Relaxed surfaces of Pd4S (I4/mmm)

Miller indices refer to the conventional cell with roughly a = 4.5 Å, c = 7.5 Å. A slab's termination, or an adsorbate's site, needn't be the most stable one. Unless it was free, the lattice is the bulk crystal's, which may come from another functional.

A (100) slab (16 Pd and 4 S atoms), relaxed in RPBE with the first 10 atoms held:
20
Lattice="4.6366 0 0 0 7.8 0 0 0 21.2349" pbc="T T F"
Pd 0 0 9.458
Pd 2.318 1.638 9.458
Pd 0 3.9 9.458
S 2.318 3.9 9.458
Pd 2.318 6.162 9.458
S 0 0 11.777
Pd 2.318 0 11.777
Pd 0 2.262 11.777
Pd 2.318 3.9 11.777
Pd 0 5.538 11.777
S 0 0 6.376
Pd 2.318 0 7.114
Pd 2.318 3.9 7.253
Pd 0 1.97 7.472
Pd 0 5.83 7.472
Pd 2.318 1.93 13.762
Pd 2.318 5.87 13.762
Pd 0 0 13.982
Pd 0 3.9 14.121
S 2.318 3.9 14.859

A (100) slab (16 Pd and 4 S atoms), relaxed in RPBE with the first 10 atoms held:
20
Lattice="4.6366 0 0 0 7.8 0 0 0 21.2349" pbc="T T F"
S 0 0 5.126
Pd 2.318 0 5.864
Pd 2.318 3.9 6.003
Pd 0 1.97 6.222
Pd 0 5.83 6.222
Pd 0 0 8.208
Pd 2.318 1.638 8.208
Pd 0 3.9 8.208
S 2.318 3.9 8.208
Pd 2.318 6.162 8.208
S 0 0 10.441
Pd 2.318 3.9 10.45
Pd 2.318 0 10.519
Pd 0 2.248 10.595
Pd 0 5.552 10.595
Pd 2.318 1.979 12.485
Pd 2.318 5.821 12.485
Pd 0 0 12.663
Pd 0 3.9 12.918
S 2.318 3.9 13.661

A (100) slab with H added as an adsorbate (1 H, 32 Pd and 8 S atoms), relaxed in RPBE with the first 20 atoms held:
41
Lattice="4.6366 7.8 0 -4.6366 7.8 0 0 0 21.2349" pbc="T T F"
S 0 0 5.126
S 0 7.8 5.126
Pd -2.318 7.8 5.864
Pd 2.318 7.8 5.864
Pd -2.318 3.9 6.003
Pd 2.318 3.9 6.003
Pd 0 1.97 6.222
Pd 0 5.83 6.222
Pd 0 9.77 6.222
Pd 0 13.63 6.222
Pd 0 0 8.208
S -2.318 3.9 8.208
Pd 0 3.9 8.208
S 2.318 3.9 8.208
Pd -2.318 6.162 8.208
Pd 2.318 6.162 8.208
Pd 0 7.8 8.208
Pd -2.318 9.438 8.208
Pd 2.318 9.438 8.208
Pd 0 11.7 8.208
Pd -0.268 2.222 10.409
Pd 0.367 5.57 10.44
Pd 0.367 10.03 10.44
Pd -0.268 13.378 10.409
S -4.561 7.8 10.468
Pd -2.269 7.8 10.501
S 0.024 7.8 10.458
Pd 2.365 7.8 10.475
Pd -2.273 4.388 10.556
Pd -2.273 11.212 10.556
Pd 2.394 6.052 12.573
Pd 2.394 9.548 12.573
Pd -0.002 3.876 12.657
Pd -4.625 7.8 12.694
Pd 0.152 7.8 12.706
Pd -0.002 11.724 12.657
Pd -2.241 6.271 12.822
Pd -2.241 9.329 12.822
S -2.33 3.972 12.98
S -2.33 11.628 12.98
H -1.685 7.8 13.545

A (100) slab with H added as an adsorbate (1 H, 32 Pd and 8 S atoms), relaxed in RPBE with the first 20 atoms held:
41
Lattice="4.6366 7.8 0 -4.6366 7.8 0 0 0 21.2349" pbc="T T F"
S 0 0 5.126
S 0 7.8 5.126
Pd -2.318 7.8 5.864
Pd 2.318 7.8 5.864
Pd -2.318 3.9 6.003
Pd 2.318 3.9 6.003
Pd 0 1.97 6.222
Pd 0 5.83 6.222
Pd 0 9.77 6.222
Pd 0 13.63 6.222
Pd 0 0 8.208
S -2.318 3.9 8.208
Pd 0 3.9 8.208
S 2.318 3.9 8.208
Pd -2.318 6.162 8.208
Pd 2.318 6.162 8.208
Pd 0 7.8 8.208
Pd -2.318 9.438 8.208
Pd 2.318 9.438 8.208
Pd 0 11.7 8.208
Pd 0.319 2.234 10.426
Pd -0.316 5.586 10.407
Pd -0.319 10.034 10.426
Pd 0.316 13.386 10.407
Pd -2.318 7.803 10.476
S 0.027 7.81 10.464
Pd 2.318 7.805 10.503
S 4.61 7.81 10.464
Pd 2.318 4.387 10.564
Pd 2.318 11.227 10.561
Pd -0.001 3.932 12.644
Pd -2.318 6.04 12.563
Pd -2.318 9.571 12.562
Pd 0.001 11.732 12.644
Pd -4.566 7.806 12.695
Pd -0.071 7.806 12.695
Pd 2.318 6.291 12.838
Pd 2.318 9.319 12.839
S 2.318 3.991 12.992
S 2.318 11.617 12.991
H 2.318 7.804 13.693

A (100) slab with H added as an adsorbate (1 H, 32 Pd and 8 S atoms), relaxed in RPBE with the first 20 atoms held:
41
Lattice="4.6366 7.8 0 -4.6366 7.8 0 0 0 21.2349" pbc="T T F"
S 0 0 5.126
S 0 7.8 5.126
Pd -2.318 7.8 5.864
Pd 2.318 7.8 5.864
Pd -2.318 3.9 6.003
Pd 2.318 3.9 6.003
Pd 0 1.97 6.222
Pd 0 5.83 6.222
Pd 0 9.77 6.222
Pd 0 13.63 6.222
Pd 0 0 8.208
S -2.318 3.9 8.208
Pd 0 3.9 8.208
S 2.318 3.9 8.208
Pd -2.318 6.162 8.208
Pd 2.318 6.162 8.208
Pd 0 7.8 8.208
Pd -2.318 9.438 8.208
Pd 2.318 9.438 8.208
Pd 0 11.7 8.208
Pd -0.297 2.176 10.41
Pd 0.25 5.62 10.392
Pd 0.337 10.072 10.419
Pd -0.399 13.314 10.436
Pd -2.342 7.788 10.503
Pd 2.299 7.802 10.502
S -0.048 7.851 10.467
S 0.001 15.538 10.46
Pd -2.329 4.369 10.552
Pd -2.357 11.217 10.552
Pd -0.01 3.92 12.634
Pd 2.048 6.052 12.599
Pd 2.531 9.533 12.625
Pd 0.019 8.166 12.681
Pd 0.017 11.683 12.688
Pd -0.099 15.225 12.704
Pd -2.1 6.27 12.818
Pd -2.625 9.329 12.791
S -2.32 3.968 12.981
S -2.295 11.618 12.965
H -2.942 7.711 13.488

A (100) slab (32 Pd and 8 S atoms), relaxed in RPBE with the first 20 atoms held:
40
Lattice="4.6366 7.8 0 -4.6366 7.8 0 0 0 21.2349" pbc="T T F"
S 0 0 5.126
S 0 7.8 5.126
Pd -2.318 7.8 5.864
Pd 2.318 7.8 5.864
Pd -2.318 3.9 6.003
Pd 2.318 3.9 6.003
Pd 0 1.97 6.222
Pd 0 5.83 6.222
Pd 0 9.77 6.222
Pd 0 13.63 6.222
Pd 0 0 8.208
S -2.318 3.9 8.208
Pd 0 3.9 8.208
S 2.318 3.9 8.208
Pd -2.318 6.162 8.208
Pd 2.318 6.162 8.208
Pd 0 7.8 8.208
Pd -2.318 9.438 8.208
Pd 2.318 9.438 8.208
Pd 0 11.7 8.208
Pd -0.289 2.175 10.404
Pd 0.281 5.622 10.407
Pd 0.373 10.088 10.45
Pd -2.307 4.403 10.539
Pd -2.324 7.799 10.486
Pd 2.313 7.799 10.504
S -0.028 7.861 10.467
Pd -2.337 11.192 10.538
Pd -0.381 13.307 10.455
S 0.017 15.536 10.466
Pd 2.053 6.07 12.64
Pd 2.578 9.527 12.64
Pd 0.001 3.894 12.651
Pd -2.033 6.243 12.735
Pd 0.026 8.177 12.683
Pd -2.613 9.354 12.735
Pd 0.004 11.696 12.735
Pd -0.034 15.22 12.682
S -2.326 3.973 12.943
S -2.303 11.624 12.938
